Relaxed structures from a DFT study of Mo(NH)(OH)Cl adsorbed on Mo/N-terminated β-Mo2N(001)

They can include metastable forms and reference structures, such as a clean host or a free molecule. Learned potentials proposed many of the starting structures, and made any amorphous part.

A slab (ClH2Mo73N37O), relaxed in rev-vdW-DF2 with the first 72 atoms held:
114
Lattice="12.0037 0 0 -3.0009 9.0027 0 0 0 27.5" pbc="T T F"
Mo 1.511 1.5 6
Mo 7.512 1.5 6
Mo -1.49 4.501 6
Mo 4.511 4.501 6
Mo 1.51 7.502 6
Mo 7.512 7.502 6
N 0.01 0 6.094
N 6.012 0 6.094
N 3.011 3.001 6.094
N 9.013 3.001 6.094
N 0.01 6.002 6.094
N 6.012 6.002 6.094
Mo 4.511 1.5 6.189
Mo 10.513 1.5 6.189
Mo 1.511 4.501 6.189
Mo 7.512 4.501 6.189
Mo -1.49 7.502 6.189
Mo 4.511 7.502 6.189
Mo 3.011 0 7.997
Mo 9.013 0 7.997
Mo 0.01 3.001 7.997
Mo 6.012 3.001 7.997
Mo 3.011 6.002 7.997
Mo 9.013 6.002 7.997
N 1.511 1.5 8.091
N 7.512 1.5 8.091
N -1.49 4.501 8.091
N 4.511 4.501 8.091
N 1.51 7.502 8.091
N 7.512 7.502 8.091
Mo 0.01 0 8.185
Mo 6.012 0 8.185
Mo 3.011 3.001 8.185
Mo 9.013 3.001 8.185
Mo 0.01 6.002 8.185
Mo 6.012 6.002 8.185
Mo 4.511 1.5 9.993
Mo 10.513 1.5 9.993
Mo 1.511 4.501 9.993
Mo 7.512 4.501 9.993
Mo -1.49 7.502 9.993
Mo 4.511 7.502 9.993
N 3.011 0 10.088
N 9.013 0 10.088
N 0.01 3.001 10.088
N 6.012 3.001 10.088
N 3.011 6.002 10.088
N 9.013 6.002 10.088
Mo 1.511 1.5 10.182
Mo 7.512 1.5 10.182
Mo -1.49 4.501 10.182
Mo 4.511 4.501 10.182
Mo 1.51 7.502 10.182
Mo 7.512 7.502 10.182
Mo 0.01 0 11.99
Mo 6.012 0 11.99
Mo 3.011 3.001 11.99
Mo 9.013 3.001 11.99
Mo 0.01 6.002 11.99
Mo 6.012 6.002 11.99
N 4.511 1.5 12.084
N 10.513 1.5 12.084
N 1.511 4.501 12.084
N 7.512 4.501 12.084
N -1.49 7.502 12.084
N 4.511 7.502 12.084
Mo 3.011 0 12.178
Mo 9.013 0 12.178
Mo 0.01 3.001 12.178
Mo 6.012 3.001 12.178
Mo 3.011 6.002 12.178
Mo 9.013 6.002 12.178
N 0.005 0.007 14.021
N 0.009 5.994 14.026
N 6.012 6.004 14.048
N 3.023 2.99 14.058
N 9 3.011 14.053
Mo -1.463 4.503 14.127
Mo 7.5 7.531 14.053
N 3.003 9.001 14.058
Mo 1.499 1.468 14.156
Mo 7.5 1.506 14.165
Mo 7.452 4.444 14.233
Mo 4.53 4.493 14.163
Mo 1.475 7.498 14.156
Mo 4.535 1.514 14.263
Mo 10.51 1.516 14.257
Mo 1.505 4.476 14.257
Mo -1.48 7.52 14.262
Mo 4.522 7.513 14.26
Mo 0.007 3.009 15.978
Mo 3 3.037 16.046
Mo 6.023 3.006 15.98
Mo 9 2.974 16.046
Mo 3.041 6.002 15.965
Mo 5.972 5.971 16.048
Mo 6.021 8.996 15.971
Mo -0.009 6.016 16.115
Mo 9.077 6.09 16.122
Mo 0.004 8.971 16.113
Mo 3.06 8.992 16.052
Mo 0.062 0.003 16.152
N 7.453 7.497 16.166
N 1.525 1.554 16.279
N 10.502 4.443 16.263
N 1.577 7.471 16.257
N 7.505 1.502 16.354
N 4.514 4.474 16.361
Mo -1.744 7.311 17.932
O -0.165 6.048 18.243
N -2.899 8.773 18.186
Cl 3.295 0.125 18.564
H 0.597 6.449 18.703
H 0.021 0.473 18.928

A slab (ClH2Mo73N37O), relaxed in rev-vdW-DF2 with the first 72 atoms held:
114
Lattice="12.0037 0 0 -3.0009 9.0027 0 0 0 27.5" pbc="T T F"
Mo 1.511 1.5 6
Mo 7.512 1.5 6
Mo -1.49 4.501 6
Mo 4.511 4.501 6
Mo 1.51 7.502 6
Mo 7.512 7.502 6
N 0.01 0 6.094
N 6.012 0 6.094
N 3.011 3.001 6.094
N 9.013 3.001 6.094
N 0.01 6.002 6.094
N 6.012 6.002 6.094
Mo 4.511 1.5 6.189
Mo 10.513 1.5 6.189
Mo 1.511 4.501 6.189
Mo 7.512 4.501 6.189
Mo -1.49 7.502 6.189
Mo 4.511 7.502 6.189
Mo 3.011 0 7.997
Mo 9.013 0 7.997
Mo 0.01 3.001 7.997
Mo 6.012 3.001 7.997
Mo 3.011 6.002 7.997
Mo 9.013 6.002 7.997
N 1.511 1.5 8.091
N 7.512 1.5 8.091
N -1.49 4.501 8.091
N 4.511 4.501 8.091
N 1.51 7.502 8.091
N 7.512 7.502 8.091
Mo 0.01 0 8.185
Mo 6.012 0 8.185
Mo 3.011 3.001 8.185
Mo 9.013 3.001 8.185
Mo 0.01 6.002 8.185
Mo 6.012 6.002 8.185
Mo 4.511 1.5 9.993
Mo 10.513 1.5 9.993
Mo 1.511 4.501 9.993
Mo 7.512 4.501 9.993
Mo -1.49 7.502 9.993
Mo 4.511 7.502 9.993
N 3.011 0 10.088
N 9.013 0 10.088
N 0.01 3.001 10.088
N 6.012 3.001 10.088
N 3.011 6.002 10.088
N 9.013 6.002 10.088
Mo 1.511 1.5 10.182
Mo 7.512 1.5 10.182
Mo -1.49 4.501 10.182
Mo 4.511 4.501 10.182
Mo 1.51 7.502 10.182
Mo 7.512 7.502 10.182
Mo 0.01 0 11.99
Mo 6.012 0 11.99
Mo 3.011 3.001 11.99
Mo 9.013 3.001 11.99
Mo 0.01 6.002 11.99
Mo 6.012 6.002 11.99
N 4.511 1.5 12.084
N 10.513 1.5 12.084
N 1.511 4.501 12.084
N 7.512 4.501 12.084
N -1.49 7.502 12.084
N 4.511 7.502 12.084
Mo 3.011 0 12.178
Mo 9.013 0 12.178
Mo 0.01 3.001 12.178
Mo 6.012 3.001 12.178
Mo 3.011 6.002 12.178
Mo 9.013 6.002 12.178
N 3.015 2.994 14.021
N 0.011 6.01 14.026
N 6.011 6 14.048
N -0.002 0.011 14.058
N 9.02 3.002 14.058
Mo 4.523 4.472 14.053
Mo 1.483 7.501 14.126
N 3.023 8.993 14.052
Mo 1.521 1.533 14.156
Mo 7.524 1.495 14.165
Mo -1.456 4.506 14.156
Mo 7.493 7.511 14.163
Mo 4.572 7.559 14.234
Mo 4.515 1.485 14.256
Mo 10.49 1.487 14.263
Mo 1.5 4.484 14.262
Mo 7.502 4.491 14.26
Mo -1.485 7.527 14.256
Mo 6.024 0.028 16.046
Mo 6.002 3.009 15.971
Mo 6.052 6.033 16.048
Mo 8.982 6.001 15.964
Mo -2.98 8.966 16.045
Mo 0.013 8.994 15.978
Mo 6.001 8.998 15.981
Mo 0.016 3.032 16.113
Mo 8.964 3.012 16.052
Mo 2.945 5.914 16.123
Mo 0.029 5.987 16.114
Mo 2.96 2.998 16.152
N 4.57 4.508 16.167
N 1.496 1.446 16.279
N 10.447 4.532 16.258
N 1.521 7.561 16.262
N 7.519 1.5 16.354
N 7.51 7.529 16.36
Mo 1.762 4.692 17.932
N 2.918 3.231 18.184
O 0.183 5.958 18.241
Cl -0.269 2.882 18.566
H -0.58 5.56 18.703
H 3.001 2.529 18.927

A slab (ClH2Mo73N37O), relaxed in rev-vdW-DF2 with the first 72 atoms held:
114
Lattice="12.0037 0 0 -3.0009 9.0027 0 0 0 27.5" pbc="T T F"
Mo 1.511 1.5 6
Mo 7.512 1.5 6
Mo -1.49 4.501 6
Mo 4.511 4.501 6
Mo 1.51 7.502 6
Mo 7.512 7.502 6
N 0.01 0 6.094
N 6.012 0 6.094
N 3.011 3.001 6.094
N 9.013 3.001 6.094
N 0.01 6.002 6.094
N 6.012 6.002 6.094
Mo 4.511 1.5 6.189
Mo 10.513 1.5 6.189
Mo 1.511 4.501 6.189
Mo 7.512 4.501 6.189
Mo -1.49 7.502 6.189
Mo 4.511 7.502 6.189
Mo 3.011 0 7.997
Mo 9.013 0 7.997
Mo 0.01 3.001 7.997
Mo 6.012 3.001 7.997
Mo 3.011 6.002 7.997
Mo 9.013 6.002 7.997
N 1.511 1.5 8.091
N 7.512 1.5 8.091
N -1.49 4.501 8.091
N 4.511 4.501 8.091
N 1.51 7.502 8.091
N 7.512 7.502 8.091
Mo 0.01 0 8.185
Mo 6.012 0 8.185
Mo 3.011 3.001 8.185
Mo 9.013 3.001 8.185
Mo 0.01 6.002 8.185
Mo 6.012 6.002 8.185
Mo 4.511 1.5 9.993
Mo 10.513 1.5 9.993
Mo 1.511 4.501 9.993
Mo 7.512 4.501 9.993
Mo -1.49 7.502 9.993
Mo 4.511 7.502 9.993
N 3.011 0 10.088
N 9.013 0 10.088
N 0.01 3.001 10.088
N 6.012 3.001 10.088
N 3.011 6.002 10.088
N 9.013 6.002 10.088
Mo 1.511 1.5 10.182
Mo 7.512 1.5 10.182
Mo -1.49 4.501 10.182
Mo 4.511 4.501 10.182
Mo 1.51 7.502 10.182
Mo 7.512 7.502 10.182
Mo 0.01 0 11.99
Mo 6.012 0 11.99
Mo 3.011 3.001 11.99
Mo 9.013 3.001 11.99
Mo 0.01 6.002 11.99
Mo 6.012 6.002 11.99
N 4.511 1.5 12.084
N 10.513 1.5 12.084
N 1.511 4.501 12.084
N 7.512 4.501 12.084
N -1.49 7.502 12.084
N 4.511 7.502 12.084
Mo 3.011 0 12.178
Mo 9.013 0 12.178
Mo 0.01 3.001 12.178
Mo 6.012 3.001 12.178
Mo 3.011 6.002 12.178
Mo 9.013 6.002 12.178
N 3.015 2.997 14.042
N 3.024 8.988 14.047
N -0.004 0.011 14.054
Mo 1.512 1.53 14.143
N 9.011 3.003 14.055
Mo -1.473 4.509 14.138
Mo 4.511 4.474 14.127
N 0.005 6.012 14.052
N 6.012 5.998 14.051
Mo 1.489 7.5 14.13
Mo 4.514 1.479 14.248
Mo 7.527 1.488 14.154
Mo 1.484 4.473 14.233
Mo 4.556 7.537 14.244
Mo 7.507 7.502 14.165
Mo 10.488 1.484 14.255
Mo 7.513 4.504 14.263
Mo -1.498 7.524 14.252
Mo 3.009 0.014 15.967
Mo 6.017 0.034 16.039
Mo 6.031 2.993 15.97
Mo 0.071 3.076 16.045
Mo 6.026 6.015 16.046
Mo 9.007 6.002 15.973
Mo 6.013 8.996 15.982
Mo 8.997 8.986 16.048
Mo 2.936 3.014 16.13
Mo 8.986 2.983 16.053
Mo 0.025 5.941 16.122
Mo 2.992 5.982 16.09
N 4.578 4.452 16.234
N 10.45 4.487 16.249
N 1.483 7.562 16.234
N 1.475 1.459 16.273
N 7.527 1.478 16.346
N 7.505 7.503 16.351
Mo 1.623 4.586 18.096
N 2.921 5.909 18.088
O 2.823 2.954 18.264
Cl -0.25 5.956 18.656
H 3.657 3.089 18.751
H 3.259 6.469 18.884

A slab (ClH2Mo73N37O), relaxed in rev-vdW-DF2 with the first 72 atoms held:
114
Lattice="12.0037 0 0 -3.0009 9.0027 0 0 0 27.5" pbc="T T F"
Mo 1.511 1.5 6
Mo 7.512 1.5 6
Mo -1.49 4.501 6
Mo 4.511 4.501 6
Mo 1.51 7.502 6
Mo 7.512 7.502 6
N 0.01 0 6.094
N 6.012 0 6.094
N 3.011 3.001 6.094
N 9.013 3.001 6.094
N 0.01 6.002 6.094
N 6.012 6.002 6.094
Mo 4.511 1.5 6.189
Mo 10.513 1.5 6.189
Mo 1.511 4.501 6.189
Mo 7.512 4.501 6.189
Mo -1.49 7.502 6.189
Mo 4.511 7.502 6.189
Mo 3.011 0 7.997
Mo 9.013 0 7.997
Mo 0.01 3.001 7.997
Mo 6.012 3.001 7.997
Mo 3.011 6.002 7.997
Mo 9.013 6.002 7.997
N 1.511 1.5 8.091
N 7.512 1.5 8.091
N -1.49 4.501 8.091
N 4.511 4.501 8.091
N 1.51 7.502 8.091
N 7.512 7.502 8.091
Mo 0.01 0 8.185
Mo 6.012 0 8.185
Mo 3.011 3.001 8.185
Mo 9.013 3.001 8.185
Mo 0.01 6.002 8.185
Mo 6.012 6.002 8.185
Mo 4.511 1.5 9.993
Mo 10.513 1.5 9.993
Mo 1.511 4.501 9.993
Mo 7.512 4.501 9.993
Mo -1.49 7.502 9.993
Mo 4.511 7.502 9.993
N 3.011 0 10.088
N 9.013 0 10.088
N 0.01 3.001 10.088
N 6.012 3.001 10.088
N 3.011 6.002 10.088
N 9.013 6.002 10.088
Mo 1.511 1.5 10.182
Mo 7.512 1.5 10.182
Mo -1.49 4.501 10.182
Mo 4.511 4.501 10.182
Mo 1.51 7.502 10.182
Mo 7.512 7.502 10.182
Mo 0.01 0 11.99
Mo 6.012 0 11.99
Mo 3.011 3.001 11.99
Mo 9.013 3.001 11.99
Mo 0.01 6.002 11.99
Mo 6.012 6.002 11.99
N 4.511 1.5 12.084
N 10.513 1.5 12.084
N 1.511 4.501 12.084
N 7.512 4.501 12.084
N -1.49 7.502 12.084
N 4.511 7.502 12.084
Mo 3.011 0 12.178
Mo 9.013 0 12.178
Mo 0.01 3.001 12.178
Mo 6.012 3.001 12.178
Mo 3.011 6.002 12.178
Mo 9.013 6.002 12.178
N 9.007 3.007 14.04
N 5.997 6.017 14.047
N 6.009 0.001 14.05
Mo 1.499 1.481 14.136
Mo 7.507 1.54 14.118
N 3.009 2.995 14.052
N 0.023 5.981 14.052
Mo 7.54 7.509 14.12
N -2.983 8.991 14.052
Mo 10.513 1.506 14.249
Mo 4.493 4.515 14.152
Mo 7.522 4.526 14.246
Mo 10.489 4.482 14.164
Mo 1.516 7.503 14.161
Mo 4.465 7.462 14.248
Mo 4.507 1.491 14.259
Mo 1.551 4.528 14.257
Mo -1.481 7.475 14.254
Mo 3.013 0.007 15.979
Mo 0.022 2.991 16.046
Mo 3.084 3.019 16.045
Mo 6.009 3.001 15.972
Mo 6.018 5.948 16.034
Mo 0.024 6.024 16.038
Mo 3.01 6.008 15.979
Mo 9.006 5.99 15.977
Mo 2.992 8.99 16.043
Mo 11.959 0.047 16.136
Mo 6.001 9.001 16.066
N 1.577 1.513 16.231
N 7.446 1.545 16.235
Mo 9.11 2.941 16.151
N 7.515 7.446 16.231
N -1.486 4.56 16.302
N 4.51 4.526 16.354
N 1.516 7.499 16.352
Mo 10.41 1.524 17.861
N 9.139 0.173 18.104
O -0.099 2.893 18.17
H 0.71 2.536 18.587
Cl -2.569 8.77 18.575
H 5.853 8.495 18.814

A slab (ClH2Mo73N37O), relaxed in rev-vdW-DF2 with the first 72 atoms held:
114
Lattice="12.0037 0 0 -3.0009 9.0027 0 0 0 27.5" pbc="T T F"
Mo 1.511 1.5 6
Mo 7.512 1.5 6
Mo -1.49 4.501 6
Mo 4.511 4.501 6
Mo 1.51 7.502 6
Mo 7.512 7.502 6
N 0.01 0 6.094
N 6.012 0 6.094
N 3.011 3.001 6.094
N 9.013 3.001 6.094
N 0.01 6.002 6.094
N 6.012 6.002 6.094
Mo 4.511 1.5 6.189
Mo 10.513 1.5 6.189
Mo 1.511 4.501 6.189
Mo 7.512 4.501 6.189
Mo -1.49 7.502 6.189
Mo 4.511 7.502 6.189
Mo 3.011 0 7.997
Mo 9.013 0 7.997
Mo 0.01 3.001 7.997
Mo 6.012 3.001 7.997
Mo 3.011 6.002 7.997
Mo 9.013 6.002 7.997
N 1.511 1.5 8.091
N 7.512 1.5 8.091
N -1.49 4.501 8.091
N 4.511 4.501 8.091
N 1.51 7.502 8.091
N 7.512 7.502 8.091
Mo 0.01 0 8.185
Mo 6.012 0 8.185
Mo 3.011 3.001 8.185
Mo 9.013 3.001 8.185
Mo 0.01 6.002 8.185
Mo 6.012 6.002 8.185
Mo 4.511 1.5 9.993
Mo 10.513 1.5 9.993
Mo 1.511 4.501 9.993
Mo 7.512 4.501 9.993
Mo -1.49 7.502 9.993
Mo 4.511 7.502 9.993
N 3.011 0 10.088
N 9.013 0 10.088
N 0.01 3.001 10.088
N 6.012 3.001 10.088
N 3.011 6.002 10.088
N 9.013 6.002 10.088
Mo 1.511 1.5 10.182
Mo 7.512 1.5 10.182
Mo -1.49 4.501 10.182
Mo 4.511 4.501 10.182
Mo 1.51 7.502 10.182
Mo 7.512 7.502 10.182
Mo 0.01 0 11.99
Mo 6.012 0 11.99
Mo 3.011 3.001 11.99
Mo 9.013 3.001 11.99
Mo 0.01 6.002 11.99
Mo 6.012 6.002 11.99
N 4.511 1.5 12.084
N 10.513 1.5 12.084
N 1.511 4.501 12.084
N 7.512 4.501 12.084
N -1.49 7.502 12.084
N 4.511 7.502 12.084
Mo 3.011 0 12.178
Mo 9.013 0 12.178
Mo 0.01 3.001 12.178
Mo 6.012 3.001 12.178
Mo 3.011 6.002 12.178
Mo 9.013 6.002 12.178
N 9.018 2.993 14.035
N 6.012 6.002 14.024
N -2.976 8.988 14.042
N 6.005 0.004 14.06
N 3.01 2.998 14.061
Mo -1.487 4.475 14.098
N 0.012 5.997 14.053
Mo 7.49 7.509 14.074
Mo 1.524 1.484 14.16
Mo 7.518 1.53 14.158
Mo 4.535 4.513 14.16
Mo 1.501 7.507 14.168
Mo -1.421 7.555 14.233
Mo 4.493 1.48 14.259
Mo 10.518 1.484 14.259
Mo 1.506 4.492 14.264
Mo 7.483 4.478 14.253
Mo 4.529 7.505 14.261
Mo 0.038 0.037 16.037
Mo 0.022 3.002 15.967
Mo 6.054 3.039 16.032
Mo 2.993 5.996 15.971
Mo 0.017 8.996 15.985
Mo 3.029 8.97 16.048
Mo 6.023 8.994 15.962
Mo 2.999 2.996 16.054
Mo 8.941 3.01 16.135
Mo 8.938 5.933 16.102
Mo 0.051 6.019 16.051
N -1.421 4.485 16.216
Mo 6.029 5.93 16.167
N 7.518 7.565 16.189
N 7.488 1.465 16.289
N 4.466 4.492 16.288
N 1.54 1.492 16.35
N 1.521 7.515 16.359
Mo 7.929 4.838 18.034
O 8.943 3.036 18.224
N 6.284 5.737 18.192
H 9.764 3.124 18.746
H 5.567 5.696 18.924
Cl 9.236 5.464 19.873
